Relaxed structures from a DFT study of interstitial O at the coincidence interface of Al-terminated θ-CuAl2(001) with two sheets of graphene

They can include metastable forms and reference structures, such as a clean host or a free molecule. Learned potentials proposed many of the starting structures, and made any amorphous part.

A periodic cell (Al64Cu32O), relaxed in r2SCAN+rVV10:
97
Lattice="11.9776 0 0 0 11.9776 0 0 0 9.5793" pbc="T T T"
Al 8.041 0.961 0.019
Al 5.112 2.126 0.043
Al 11.004 2.052 0
Al 0.942 3.961 0.004
Al 6.98 3.994 0.006
Al 9.922 5.044 0.008
Al 3.947 5.054 0.018
Al 2.026 6.927 0.015
Al 8.03 6.94 0.008
Al 5.034 8.02 0.003
Al 10.973 7.986 0.006
Al 0.862 9.854 0.037
Al 6.949 9.93 0.003
Al 9.913 11.019 0.017
Cu 5.958 0.006 1.191
Cu 2.993 2.971 1.192
Cu 8.985 2.997 1.207
Cu 5.983 5.999 1.206
Cu 11.971 5.981 1.207
Cu 2.98 9.009 1.188
Cu 8.969 8.985 1.205
Cu 0.018 11.975 1.188
Al 9.934 0.948 2.393
Al 3.94 0.95 2.409
Al 6.94 2.04 2.399
Al 0.934 2.058 2.42
Al 5.024 3.954 2.4
Al 11.009 3.956 2.405
Al 2.042 5.03 2.398
Al 8.029 5.041 2.405
Al 3.932 6.949 2.395
Al 9.925 6.941 2.403
Al 0.949 8.027 2.399
Al 6.945 8.025 2.4
Al 5.04 9.924 2.42
Al 11.011 9.942 2.398
Al 2.038 11.029 2.402
Al 8.019 11.032 2.393
Cu 5.978 0 3.595
Cu 11.975 0.004 3.593
Cu 2.988 2.989 3.596
Cu 8.975 2.992 3.594
Cu 5.979 5.993 3.594
Cu 11.972 5.989 3.595
Cu 2.987 8.99 3.593
Cu 8.977 8.988 3.594
Al 8.017 0.95 4.795
Al 2.036 0.951 4.784
Al 11.011 2.039 4.791
Al 5.043 2.056 4.768
Al 0.951 3.952 4.791
Al 6.941 3.955 4.785
Al 3.936 5.03 4.794
Al 9.924 5.038 4.785
Al 2.04 6.949 4.793
Al 8.027 6.942 4.784
Al 5.021 8.028 4.791
Al 11.011 8.028 4.783
Al 0.929 9.923 4.763
Al 6.94 9.94 4.79
Al 3.937 11.029 4.784
Al 9.936 11.031 4.793
Cu 0.018 0.006 5.998
Cu 2.984 2.971 6
Cu 8.967 2.997 5.983
Cu 5.982 5.983 5.982
Cu 11.969 5.998 5.982
Cu 2.99 9.01 5.998
Cu 8.983 8.985 5.981
Cu 5.957 11.973 6.001
Al 0.866 2.125 7.148
Al 5.107 9.855 7.147
Al 9.912 0.963 7.17
Al 4.073 1.087 7.243
Al 6.949 2.049 7.186
Al 5.038 3.961 7.187
Al 10.972 3.99 7.181
Al 8.027 5.041 7.181
Al 2.026 5.052 7.172
Al 3.945 6.927 7.17
Al 9.921 6.938 7.182
Al 0.939 8.018 7.186
Al 6.981 7.988 7.181
Al 11.004 9.931 7.185
Al 1.9 10.894 7.24
Al 8.041 11.021 7.174
O 2.987 0.002 8.384
Cu 6.053 0.001 8.387
Cu 11.899 0.003 8.382
Cu 8.976 2.999 8.384
Cu 2.99 3.066 8.386
Cu 5.984 5.992 8.384
Cu 11.965 5.989 8.385
Cu 2.986 8.915 8.382
Cu 8.977 8.982 8.383
Al 1.902 1.088 9.526
Al 4.072 10.895 9.527

A periodic cell (Al60C80Cu30O), relaxed in r2SCAN+rVV10 with the first 58 atoms held:
171
Lattice="5.9905 5.9905 0 -11.981 5.9905 0 -0.4196 -0.4196 19.7198" pbc="T T T"
C -1.664 1.918 14.944
C -3.055 2.309 14.935
C 0.729 2.502 14.941
C -0.66 2.914 14.92
C -5.859 3.106 14.927
C -7.25 3.51 14.918
C -1.061 4.307 14.917
C -2.451 4.716 14.936
C -7.655 4.902 14.927
C -9.041 5.315 14.938
C -0.06 5.302 14.94
C -5.254 5.507 14.93
C 3.722 5.499 14.941
C 2.335 5.91 14.925
C -2.864 6.102 14.932
C -4.254 6.506 14.918
C -9.45 6.704 14.92
C -10.842 7.105 14.925
C 1.934 7.302 14.92
C -8.452 7.706 14.935
C 0.545 7.71 14.938
C -4.659 7.897 14.932
C -6.044 8.309 14.936
C -2.257 8.504 14.942
C -8.843 9.097 14.944
C -6.454 9.7 14.917
C -7.846 10.1 14.92
C -5.459 10.701 14.94
C -1.261 0.516 14.996
C 1.737 3.51 14.996
C -3.456 3.708 14.985
C -4.858 4.113 14.963
C 1.332 4.911 14.953
C -6.648 5.902 14.963
C -11.84 6.102 14.953
C -0.46 6.701 14.998
C -1.862 7.109 14.981
C -7.053 7.305 14.985
C -3.652 8.898 14.981
C -4.059 10.301 14.998
Cu -1.098 0.675 17.244
Cu 1.895 3.673 17.244
Cu -3.961 3.789 17.232
Cu -6.971 6.799 17.232
Cu -0.973 6.787 17.231
Cu -3.974 9.788 17.231
Al -3.086 1.701 18.49
Al -6.033 2.825 18.484
Al -0.11 2.755 18.494
Al -7.935 4.728 18.484
Al -1.942 4.727 18.487
Al 3.975 4.66 18.494
Al -10.982 5.792 18.486
Al -4.933 5.828 18.483
Al 1.022 5.769 18.486
Al -9.06 7.675 18.49
Al -3.03 7.73 18.478
Al -6.034 8.819 18.487
Al 1.431 2.117 1.119
Al -1.538 3.206 1.095
Al -5.634 5.131 1.067
Al 0.341 5.118 1.113
Al -8.635 6.229 1.092
Al -2.633 6.234 1.091
Al 3.336 6.2 1.117
Al -4.529 8.129 1.091
Al 1.46 8.115 1.093
Al -7.553 9.22 1.094
Al -1.533 9.226 1.102
Al -5.647 11.104 1.113
Cu -0.606 1.165 2.315
Cu -3.581 4.174 2.253
Cu 2.384 4.166 2.316
Cu -6.587 7.182 2.254
Cu -0.588 7.171 2.286
Cu -3.59 10.174 2.287
Al -5.632 3.217 3.447
Al -7.544 5.132 3.449
Al -1.534 5.134 3.449
Al -4.548 6.215 3.419
Al -5.629 9.227 3.449
Al -2.626 2.127 3.464
Al 0.366 3.186 3.514
Al 4.406 5.14 3.513
Al -10.558 6.196 3.496
Al 1.424 6.196 3.493
Al -8.636 8.136 3.463
Al -2.613 8.149 3.474
Cu -3.579 4.173 4.615
Cu -6.59 7.184 4.617
Cu -0.6 1.162 4.73
Cu 2.38 4.173 4.73
Cu -0.607 7.176 4.695
Cu -3.587 10.156 4.697
Al -5.654 5.11 5.734
Al -4.53 2.11 5.769
Al -1.532 3.231 5.82
Al -8.655 6.235 5.771
Al -2.665 6.213 5.777
Al -4.549 8.099 5.776
Al -7.53 9.228 5.824
Al 1.428 2.143 5.914
Al 0.335 5.149 5.877
Al 3.36 6.202 5.912
Al -1.547 9.213 5.884
Al -5.617 11.102 5.878
Cu -3.61 4.163 7.008
Cu -6.596 7.152 7.014
Cu -0.586 1.17 7.21
Cu 2.386 4.186 7.21
Cu -0.666 7.202 7.179
Cu -3.56 10.098 7.179
Al -2.959 7.81 8.033
Al -2.674 2.166 8.095
Al -5.527 3.143 8.094
Al 0.217 3.348 8.097
Al 4.561 4.998 8.102
Al -1.666 5.148 8.121
Al -7.603 5.218 8.082
Al -10.433 6.235 8.107
Al 1.463 6.316 8.106
Al -8.597 8.09 8.098
Al -5.621 9.106 8.118
Al -4.856 5.897 8.256
O -6.132 4.62 8.962
C -1.278 0.548 11.627
C 1.118 1.148 11.623
C -0.274 1.552 11.626
C 2.121 2.151 11.629
C -3.075 2.345 11.636
C -0.679 2.944 11.626
C -2.071 3.348 11.631
C 1.718 3.543 11.627
C 0.325 3.947 11.624
C 4.113 4.142 11.625
C 2.721 4.546 11.625
C -2.476 4.74 11.629
C 5.117 5.146 11.622
C -9.065 5.339 11.638
C -0.079 5.34 11.621
C -10.458 5.745 11.62
C -1.473 5.745 11.62
C 2.318 5.939 11.624
C 0.924 6.343 11.62
C -4.274 6.538 11.648
C 3.32 6.942 11.63
C -1.877 7.138 11.634
C -3.27 7.542 11.64
C -8.466 7.736 11.634
C 0.519 7.737 11.637
C -0.874 8.142 11.646
C -6.071 8.335 11.628
C -7.463 8.74 11.629
C -3.673 8.934 11.634
C -5.066 9.339 11.62
C -2.67 9.937 11.646
C -5.471 10.732 11.62
C -4.469 2.75 11.651
C -7.267 3.544 11.674
C -4.874 4.142 11.683
C -6.266 4.546 11.706
C -3.87 5.145 11.653
C -6.669 5.937 11.682
C -8.061 6.342 11.65
C -5.667 6.941 11.652
Cu -1.038 0.729 19.625
Cu 1.948 3.732 19.626
Cu -3.994 3.765 19.593
Cu -6.996 6.767 19.591
Cu -1.003 6.762 19.606
Cu -3.999 9.757 19.607

A periodic cell (Al60C80Cu30O), relaxed in r2SCAN+rVV10 with the first 58 atoms held:
171
Lattice="5.9905 5.9905 0 -11.981 5.9905 0 -0.4196 -0.4196 19.7198" pbc="T T T"
C -1.664 1.918 14.944
C -3.055 2.309 14.935
C 0.729 2.502 14.941
C -0.66 2.914 14.92
C -5.859 3.106 14.927
C -7.25 3.51 14.918
C -1.061 4.307 14.917
C -2.451 4.716 14.936
C -7.655 4.902 14.927
C -9.041 5.315 14.938
C -0.06 5.302 14.94
C -5.254 5.507 14.93
C 3.722 5.499 14.941
C 2.335 5.91 14.925
C -2.864 6.102 14.932
C -4.254 6.506 14.918
C -9.45 6.704 14.92
C -10.842 7.105 14.925
C 1.934 7.302 14.92
C -8.452 7.706 14.935
C 0.545 7.71 14.938
C -4.659 7.897 14.932
C -6.044 8.309 14.936
C -2.257 8.504 14.942
C -8.843 9.097 14.944
C -6.454 9.7 14.917
C -7.846 10.1 14.92
C -5.459 10.701 14.94
C -1.261 0.516 14.996
C 1.737 3.51 14.996
C -3.456 3.708 14.985
C -4.858 4.113 14.963
C 1.332 4.911 14.953
C -6.648 5.902 14.963
C -11.84 6.102 14.953
C -0.46 6.701 14.998
C -1.862 7.109 14.981
C -7.053 7.305 14.985
C -3.652 8.898 14.981
C -4.059 10.301 14.998
Cu -1.098 0.675 17.244
Cu 1.895 3.673 17.244
Cu -3.961 3.789 17.232
Cu -6.971 6.799 17.232
Cu -0.973 6.787 17.231
Cu -3.974 9.788 17.231
Al -3.086 1.701 18.49
Al -6.033 2.825 18.484
Al -0.11 2.755 18.494
Al -7.935 4.728 18.484
Al -1.942 4.727 18.487
Al 3.975 4.66 18.494
Al -10.982 5.792 18.486
Al -4.933 5.828 18.483
Al 1.022 5.769 18.486
Al -9.06 7.675 18.49
Al -3.03 7.73 18.478
Al -6.034 8.819 18.487
Al 1.438 2.097 1.101
Al -1.546 3.212 1.095
Al -5.632 5.13 1.092
Al 0.339 5.113 1.087
Al -8.619 6.22 1.106
Al -2.643 6.228 1.093
Al 3.333 6.207 1.1
Al -4.533 8.129 1.105
Al 1.462 8.124 1.089
Al -7.533 9.201 1.094
Al -1.541 9.23 1.1
Al -5.641 11.099 1.112
Cu -0.604 1.163 2.293
Cu -3.587 4.176 2.283
Cu 2.397 4.153 2.266
Cu -6.577 7.164 2.301
Cu -0.592 7.175 2.256
Cu -3.59 10.169 2.304
Al -5.622 3.227 3.448
Al -1.55 5.122 3.447
Al 1.444 6.203 3.428
Al -2.615 2.147 3.48
Al 0.352 3.198 3.461
Al -7.558 5.14 3.495
Al 4.447 5.12 3.459
Al -10.557 6.192 3.492
Al -4.558 6.19 3.485
Al -8.609 8.11 3.464
Al -2.638 8.133 3.453
Al -5.614 9.182 3.498
Cu 2.411 4.159 4.631
Cu -0.598 7.175 4.617
Cu -0.606 1.169 4.705
Cu -3.583 4.157 4.692
Cu -6.581 7.149 4.712
Cu -3.599 10.157 4.712
Al 0.338 5.101 5.745
Al -4.544 2.098 5.777
Al 1.462 2.098 5.781
Al -2.658 6.22 5.768
Al 3.328 6.2 5.792
Al -7.517 9.21 5.822
Al -1.532 9.221 5.815
Al -1.547 3.209 5.889
Al -5.615 5.102 5.862
Al -8.615 6.197 5.891
Al -4.551 8.122 5.885
Al -5.644 11.122 5.875
Cu 2.388 4.156 7.033
Cu -0.61 7.146 7.012
Cu -0.661 1.196 7.194
Cu -3.56 4.098 7.174
Cu -6.572 7.147 7.183
Cu -3.592 10.166 7.182
Al -2.961 1.806 8.045
Al -5.627 3.116 8.105
Al 0.436 3.157 8.081
Al -7.426 5.003 8.089
Al 4.387 5.092 8.099
Al -1.635 5.228 8.1
Al -4.451 6.226 8.092
Al -10.505 6.293 8.105
Al -8.655 8.131 8.093
Al -2.618 8.083 8.079
Al -5.716 9.281 8.105
Al 1.12 5.899 8.269
O -0.163 4.621 8.967
C -1.284 0.553 11.638
C 1.112 1.153 11.643
C -0.28 1.557 11.647
C -3.08 2.35 11.631
C -4.474 2.755 11.63
C -2.076 3.354 11.641
C -7.274 3.549 11.644
C -4.878 4.148 11.633
C 4.108 4.147 11.637
C -6.271 4.552 11.64
C -2.481 4.746 11.644
C -3.875 5.151 11.634
C 5.111 5.151 11.632
C -9.071 5.345 11.624
C -10.464 5.75 11.624
C -6.675 5.944 11.631
C -8.068 6.349 11.626
C -4.279 6.544 11.637
C -5.672 6.948 11.628
C 3.315 6.947 11.64
C -3.275 7.547 11.647
C -8.473 7.742 11.632
C 0.513 7.742 11.644
C -6.076 8.34 11.621
C -7.469 8.745 11.629
C -3.679 8.94 11.635
C -5.072 9.344 11.62
C -2.676 9.943 11.634
C -5.477 10.737 11.625
C 2.115 2.156 11.653
C -0.683 2.95 11.665
C 1.71 3.548 11.674
C 0.319 3.953 11.698
C 2.715 4.552 11.655
C -0.085 5.345 11.697
C -1.477 5.75 11.669
C 2.312 5.944 11.652
C 0.917 6.348 11.663
C -1.883 7.143 11.658
C -0.879 8.147 11.651
Cu -1.039 0.728 19.615
Cu 1.954 3.726 19.607
Cu -3.999 3.766 19.602
Cu -6.991 6.76 19.609
Cu -1.006 6.765 19.596
Cu -3.999 9.756 19.614

A periodic cell (Al60C80Cu30), relaxed in r2SCAN+rVV10 with the first 58 atoms held:
170
Lattice="5.9905 5.9905 0 -11.981 5.9905 0 -0.4196 -0.4196 19.7198" pbc="T T T"
C -1.664 1.918 14.944
C -3.055 2.309 14.935
C 0.729 2.502 14.941
C -0.66 2.914 14.92
C -5.859 3.106 14.927
C -7.25 3.51 14.918
C -1.061 4.307 14.917
C -2.451 4.716 14.936
C -7.655 4.902 14.927
C -9.041 5.315 14.938
C -0.06 5.302 14.94
C -5.254 5.507 14.93
C 3.722 5.499 14.941
C 2.335 5.91 14.925
C -2.864 6.102 14.932
C -4.254 6.506 14.918
C -9.45 6.704 14.92
C -10.842 7.105 14.925
C 1.934 7.302 14.92
C -8.452 7.706 14.935
C 0.545 7.71 14.938
C -4.659 7.897 14.932
C -6.044 8.309 14.936
C -2.257 8.504 14.942
C -8.843 9.097 14.944
C -6.454 9.7 14.917
C -7.846 10.1 14.92
C -5.459 10.701 14.94
C -1.261 0.516 14.996
C 1.737 3.51 14.996
C -3.456 3.708 14.985
C -4.858 4.113 14.963
C 1.332 4.911 14.953
C -6.648 5.902 14.963
C -11.84 6.102 14.953
C -0.46 6.701 14.998
C -1.862 7.109 14.981
C -7.053 7.305 14.985
C -3.652 8.898 14.981
C -4.059 10.301 14.998
Cu -1.098 0.675 17.244
Cu 1.895 3.673 17.244
Cu -3.961 3.789 17.232
Cu -6.971 6.799 17.232
Cu -0.973 6.787 17.231
Cu -3.974 9.788 17.231
Al -3.086 1.701 18.49
Al -6.033 2.825 18.484
Al -0.11 2.755 18.494
Al -7.935 4.728 18.484
Al -1.942 4.727 18.487
Al 3.975 4.66 18.494
Al -10.982 5.792 18.486
Al -4.933 5.828 18.483
Al 1.022 5.769 18.486
Al -9.06 7.675 18.49
Al -3.03 7.73 18.478
Al -6.034 8.819 18.487
Al 1.435 2.111 1.113
Al -1.546 3.215 1.101
Al -5.629 5.134 1.087
Al 0.342 5.121 1.11
Al -8.629 6.229 1.098
Al -2.636 6.229 1.101
Al 3.329 6.205 1.113
Al -4.53 8.126 1.099
Al 1.459 8.124 1.1
Al -7.544 9.213 1.099
Al -1.532 9.226 1.105
Al -5.644 11.106 1.109
Cu -0.608 1.17 2.301
Cu -3.586 4.178 2.284
Cu 2.389 4.163 2.301
Cu -6.583 7.175 2.282
Cu -0.589 7.173 2.288
Cu -3.588 10.171 2.287
Al -2.63 2.142 3.479
Al -5.619 3.212 3.473
Al 0.363 3.201 3.493
Al -7.547 5.143 3.47
Al -1.554 5.139 3.474
Al 4.42 5.136 3.492
Al -10.55 6.206 3.478
Al -4.552 6.208 3.464
Al 1.436 6.202 3.479
Al -8.62 8.133 3.477
Al -2.625 8.137 3.467
Al -5.623 9.206 3.471
Cu -0.598 1.175 4.702
Cu -3.59 4.177 4.679
Cu 2.395 4.172 4.701
Cu -6.585 7.172 4.676
Cu -0.596 7.173 4.683
Cu -3.589 10.165 4.681
Al -4.535 2.125 5.84
Al -1.542 3.227 5.848
Al -5.644 5.121 5.828
Al -8.637 6.227 5.835
Al -2.646 6.223 5.835
Al -4.537 8.116 5.831
Al -7.53 9.217 5.845
Al -1.539 9.221 5.838
Al 1.448 2.13 5.866
Al 0.345 5.126 5.851
Al 3.348 6.218 5.867
Al -5.638 11.11 5.85
Cu -3.595 4.175 7.124
Cu -6.585 7.167 7.12
Cu -0.6 7.176 7.13
Cu -3.587 10.164 7.125
Cu -0.594 1.179 7.163
Cu 2.4 4.177 7.16
Al -2.682 2.108 8.102
Al -5.669 3.26 8.087
Al 0.295 3.286 8.097
Al -7.51 5.104 8.09
Al -1.544 5.123 8.108
Al 4.51 5.062 8.096
Al -10.482 6.245 8.099
Al -4.517 6.243 8.081
Al 1.472 6.262 8.103
Al -8.65 8.087 8.102
Al -2.685 8.083 8.079
Al -5.634 9.211 8.109
C -1.113 0.669 11.62
C -2.506 1.072 11.617
C -0.111 1.673 11.618
C -2.91 2.466 11.609
C -4.304 2.871 11.61
C -0.515 3.065 11.616
C -1.907 3.469 11.611
C -7.104 3.665 11.626
C 1.882 3.665 11.62
C -8.496 4.068 11.618
C 0.489 4.069 11.617
C -4.709 4.264 11.619
C -6.101 4.667 11.627
C 2.885 4.668 11.618
C -2.312 4.862 11.607
C -3.705 5.267 11.616
C -8.901 5.461 11.609
C 0.085 5.461 11.612
C -10.294 5.866 11.607
C -1.308 5.866 11.608
C -6.505 6.06 11.619
C 2.482 6.06 11.615
C -7.898 6.464 11.609
C 1.088 6.465 11.607
C -4.109 6.66 11.62
C -5.502 7.063 11.615
C -10.699 7.26 11.615
C -1.713 7.26 11.618
C -3.106 7.663 11.622
C -8.303 7.858 11.608
C 0.683 7.858 11.609
C -9.696 8.263 11.616
C -0.71 8.263 11.618
C -5.906 8.457 11.606
C -7.299 8.861 11.61
C -3.509 9.056 11.617
C -4.902 9.46 11.607
C -7.703 10.254 11.615
C -5.307 10.854 11.611
C -6.7 11.257 11.616
Cu -1.041 0.731 19.621
Cu 1.95 3.73 19.622
Cu -3.997 3.766 19.606
Cu -6.994 6.764 19.604
Cu -1.004 6.763 19.61
Cu -3.997 9.756 19.61

A periodic cell (Al60C80Cu30O), relaxed in r2SCAN+rVV10 with the first 58 atoms held:
171
Lattice="5.9905 5.9905 0 -11.981 5.9905 0 -0.4196 -0.4196 19.7198" pbc="T T T"
C -1.664 1.918 14.944
C -3.055 2.309 14.935
C 0.729 2.502 14.941
C -0.66 2.914 14.92
C -5.859 3.106 14.927
C -7.25 3.51 14.918
C -1.061 4.307 14.917
C -2.451 4.716 14.936
C -7.655 4.902 14.927
C -9.041 5.315 14.938
C -0.06 5.302 14.94
C -5.254 5.507 14.93
C 3.722 5.499 14.941
C 2.335 5.91 14.925
C -2.864 6.102 14.932
C -4.254 6.506 14.918
C -9.45 6.704 14.92
C -10.842 7.105 14.925
C 1.934 7.302 14.92
C -8.452 7.706 14.935
C 0.545 7.71 14.938
C -4.659 7.897 14.932
C -6.044 8.309 14.936
C -2.257 8.504 14.942
C -8.843 9.097 14.944
C -6.454 9.7 14.917
C -7.846 10.1 14.92
C -5.459 10.701 14.94
C -1.261 0.516 14.996
C 1.737 3.51 14.996
C -3.456 3.708 14.985
C -4.858 4.113 14.963
C 1.332 4.911 14.953
C -6.648 5.902 14.963
C -11.84 6.102 14.953
C -0.46 6.701 14.998
C -1.862 7.109 14.981
C -7.053 7.305 14.985
C -3.652 8.898 14.981
C -4.059 10.301 14.998
Cu -1.098 0.675 17.244
Cu 1.895 3.673 17.244
Cu -3.961 3.789 17.232
Cu -6.971 6.799 17.232
Cu -0.973 6.787 17.231
Cu -3.974 9.788 17.231
Al -3.086 1.701 18.49
Al -6.033 2.825 18.484
Al -0.11 2.755 18.494
Al -7.935 4.728 18.484
Al -1.942 4.727 18.487
Al 3.975 4.66 18.494
Al -10.982 5.792 18.486
Al -4.933 5.828 18.483
Al 1.022 5.769 18.486
Al -9.06 7.675 18.49
Al -3.03 7.73 18.478
Al -6.034 8.819 18.487
Al 1.434 2.109 1.11
Al -1.538 3.206 1.089
Al -5.636 5.137 1.077
Al 0.348 5.11 1.101
Al -8.633 6.23 1.105
Al -2.646 6.24 1.078
Al 3.339 6.194 1.118
Al -4.54 8.135 1.107
Al 1.468 8.111 1.074
Al -7.544 9.21 1.109
Al -1.539 9.23 1.099
Al -5.638 11.103 1.116
Cu -3.589 4.173 2.245
Cu -0.597 1.157 2.306
Cu 2.397 4.15 2.307
Cu -6.59 7.176 2.295
Cu -0.588 7.172 2.255
Cu -3.592 10.176 2.302
Al -2.624 2.126 3.443
Al -5.635 3.224 3.415
Al -1.548 5.13 3.42
Al -4.548 6.22 3.442
Al 0.378 3.184 3.501
Al 4.422 5.128 3.512
Al -7.569 5.159 3.494
Al -10.55 6.206 3.501
Al 1.444 6.19 3.453
Al -8.625 8.129 3.5
Al -2.639 8.131 3.452
Al -5.617 9.201 3.499
Cu -3.593 4.162 4.609
Cu -0.589 7.174 4.626
Cu -0.599 1.175 4.716
Cu 2.388 4.168 4.718
Cu -6.589 7.181 4.701
Cu -3.598 10.164 4.714
Al -4.526 2.106 5.768
Al -1.553 3.239 5.787
Al -5.644 5.117 5.758
Al 0.331 5.135 5.799
Al -2.643 6.211 5.75
Al -1.53 9.223 5.781
Al 1.422 2.153 5.941
Al -8.64 6.23 5.874
Al 3.35 6.209 5.866
Al -4.524 8.093 5.854
Al -7.553 9.224 5.875
Al -5.647 11.127 5.884
Cu -3.603 4.158 7.007
Cu -0.6 7.171 7.038
Cu -0.603 1.233 7.195
Cu 2.338 4.184 7.198
Cu -6.559 7.171 7.171
Cu -3.592 10.134 7.186
Al -2.59 8.124 8.048
Al -2.699 2.152 8.082
Al -5.607 3.19 8.057
Al 0.033 3.538 8.055
Al -7.456 5.048 8.079
Al 4.431 5.135 8.139
Al -4.631 6.063 8.099
Al -10.489 6.249 8.131
Al 1.444 6.293 8.081
Al -8.655 8.093 8.13
Al -5.726 9.294 8.097
Al -1.872 5.414 8.276
O -3.166 6.674 8.97
C -1.328 0.599 11.631
C -2.72 1.002 11.63
C 1.067 1.199 11.624
C -0.325 1.602 11.628
C 2.071 2.201 11.627
C -3.125 2.395 11.627
C -4.519 2.8 11.628
C -0.729 2.994 11.631
C -2.122 3.398 11.632
C -7.319 3.594 11.648
C 1.667 3.594 11.631
C -8.711 3.998 11.643
C 0.275 3.998 11.633
C -4.923 4.194 11.643
C 4.063 4.192 11.629
C -6.316 4.597 11.648
C 2.671 4.597 11.63
C -2.527 4.792 11.642
C 5.067 5.196 11.63
C -9.115 5.39 11.626
C -0.129 5.391 11.638
C -10.509 5.795 11.62
C -1.523 5.796 11.647
C -6.719 5.989 11.642
C 2.268 5.989 11.628
C -8.112 6.393 11.626
C 0.874 6.394 11.627
C -8.517 7.787 11.623
C 0.469 7.787 11.629
C -0.925 8.191 11.647
C -6.121 8.386 11.637
C -7.513 8.79 11.628
C -5.117 9.389 11.638
C -5.521 10.782 11.631
C -3.92 5.197 11.655
C -4.324 6.59 11.674
C -5.715 6.993 11.65
C -1.928 7.189 11.669
C -3.32 7.593 11.684
C -3.723 8.983 11.657
Cu -1.039 0.725 19.621
Cu 1.955 3.727 19.622
Cu -3.996 3.765 19.589
Cu -6.998 6.765 19.607
Cu -1.004 6.762 19.595
Cu -3.998 9.758 19.613

A periodic cell (Al60C80Cu30O), relaxed in r2SCAN+rVV10 with the first 58 atoms held:
171
Lattice="5.9905 5.9905 0 -11.981 5.9905 0 -0.4196 -0.4196 19.7198" pbc="T T T"
C -1.664 1.918 14.944
C -3.055 2.309 14.935
C 0.729 2.502 14.941
C -0.66 2.914 14.92
C -5.859 3.106 14.927
C -7.25 3.51 14.918
C -1.061 4.307 14.917
C -2.451 4.716 14.936
C -7.655 4.902 14.927
C -9.041 5.315 14.938
C -0.06 5.302 14.94
C -5.254 5.507 14.93
C 3.722 5.499 14.941
C 2.335 5.91 14.925
C -2.864 6.102 14.932
C -4.254 6.506 14.918
C -9.45 6.704 14.92
C -10.842 7.105 14.925
C 1.934 7.302 14.92
C -8.452 7.706 14.935
C 0.545 7.71 14.938
C -4.659 7.897 14.932
C -6.044 8.309 14.936
C -2.257 8.504 14.942
C -8.843 9.097 14.944
C -6.454 9.7 14.917
C -7.846 10.1 14.92
C -5.459 10.701 14.94
C -1.261 0.516 14.996
C 1.737 3.51 14.996
C -3.456 3.708 14.985
C -4.858 4.113 14.963
C 1.332 4.911 14.953
C -6.648 5.902 14.963
C -11.84 6.102 14.953
C -0.46 6.701 14.998
C -1.862 7.109 14.981
C -7.053 7.305 14.985
C -3.652 8.898 14.981
C -4.059 10.301 14.998
Cu -1.098 0.675 17.244
Cu 1.895 3.673 17.244
Cu -3.961 3.789 17.232
Cu -6.971 6.799 17.232
Cu -0.973 6.787 17.231
Cu -3.974 9.788 17.231
Al -3.086 1.701 18.49
Al -6.033 2.825 18.484
Al -0.11 2.755 18.494
Al -7.935 4.728 18.484
Al -1.942 4.727 18.487
Al 3.975 4.66 18.494
Al -10.982 5.792 18.486
Al -4.933 5.828 18.483
Al 1.022 5.769 18.486
Al -9.06 7.675 18.49
Al -3.03 7.73 18.478
Al -6.034 8.819 18.487
Al 1.428 2.116 1.117
Al -1.543 3.216 1.104
Al -5.628 5.135 1.085
Al 0.352 5.112 1.103
Al -8.629 6.238 1.092
Al -2.638 6.226 1.091
Al 3.334 6.198 1.118
Al -4.533 8.12 1.09
Al 1.466 8.123 1.093
Al -7.543 9.215 1.104
Al -1.528 9.23 1.084
Al -5.652 11.115 1.103
Cu -0.611 1.175 2.315
Cu -3.584 4.176 2.285
Cu 2.394 4.16 2.316
Cu -6.584 7.176 2.283
Cu -0.586 7.166 2.257
Cu -3.594 10.176 2.255
Al -5.622 3.224 3.449
Al -7.534 5.14 3.446
Al -2.632 8.128 3.419
Al -5.644 9.211 3.448
Al -2.623 2.153 3.497
Al 0.377 3.197 3.515
Al -1.55 5.118 3.451
Al 4.418 5.15 3.514
Al -10.555 6.222 3.464
Al -4.566 6.194 3.474
Al 1.451 6.198 3.464
Al -8.607 8.138 3.493
Cu -0.591 7.16 4.619
Cu -3.601 10.169 4.615
Cu -0.6 1.189 4.73
Cu -3.593 4.186 4.697
Cu 2.41 4.17 4.73
Cu -6.574 7.168 4.694
Al -1.525 9.234 5.734
Al -4.519 2.117 5.773
Al 0.343 5.113 5.824
Al -8.643 6.242 5.769
Al -2.634 6.242 5.777
Al -4.517 8.128 5.776
Al -5.65 11.106 5.819
Al 1.432 2.144 5.912
Al -1.566 3.236 5.879
Al -5.633 5.13 5.881
Al 3.364 6.202 5.914
Al -7.521 9.192 5.876
Cu -0.588 7.19 7.015
Cu -3.573 10.179 7.005
Cu -0.609 1.191 7.211
Cu -3.623 4.242 7.181
Cu 2.414 4.164 7.211
Cu -6.518 7.14 7.179
Al -4.227 6.528 8.034
Al -2.747 2.11 8.105
Al -5.572 3.135 8.084
Al 0.239 3.354 8.101
Al 4.585 5.001 8.097
Al -7.649 5.211 8.096
Al -1.56 5.235 8.118
Al -10.505 6.179 8.098
Al 1.407 6.246 8.102
Al -8.653 8.02 8.104
Al -5.51 9.191 8.123
Al -2.33 8.444 8.25
O -7.046 3.733 8.961
C -1.176 0.6 11.628
C -2.568 1.003 11.626
C -0.173 1.603 11.625
C -2.973 2.397 11.623
C -4.367 2.801 11.639
C -0.577 2.996 11.622
C -1.97 3.4 11.619
C 1.819 3.595 11.627
C 0.426 3.999 11.627
C 2.823 4.598 11.625
C -2.375 4.793 11.621
C -3.768 5.198 11.633
C -8.963 5.391 11.649
C 0.022 5.392 11.632
C -10.357 5.796 11.632
C -1.371 5.797 11.63
C 2.419 5.99 11.627
C -7.96 6.394 11.639
C 1.025 6.395 11.631
C -4.171 6.59 11.64
C -5.564 6.994 11.633
C -10.761 7.19 11.627
C -8.365 7.788 11.623
C 0.62 7.789 11.649
C -9.758 8.193 11.626
C -5.968 8.387 11.621
C -7.361 8.792 11.619
C -4.965 9.391 11.63
C -7.766 10.184 11.622
C -5.369 10.784 11.632
C -6.762 11.188 11.627
C -7.166 3.596 11.706
C -8.557 3.999 11.68
C -4.772 4.195 11.65
C -6.163 4.598 11.683
C -6.567 5.99 11.651
C -1.775 7.191 11.657
C -3.168 7.594 11.656
C -0.772 8.195 11.68
C -3.57 8.987 11.657
Cu -1.044 0.734 19.625
Cu 1.954 3.728 19.626
Cu -3.996 3.765 19.603
Cu -6.996 6.765 19.601
Cu -1.002 6.76 19.596
Cu -4 9.757 19.596
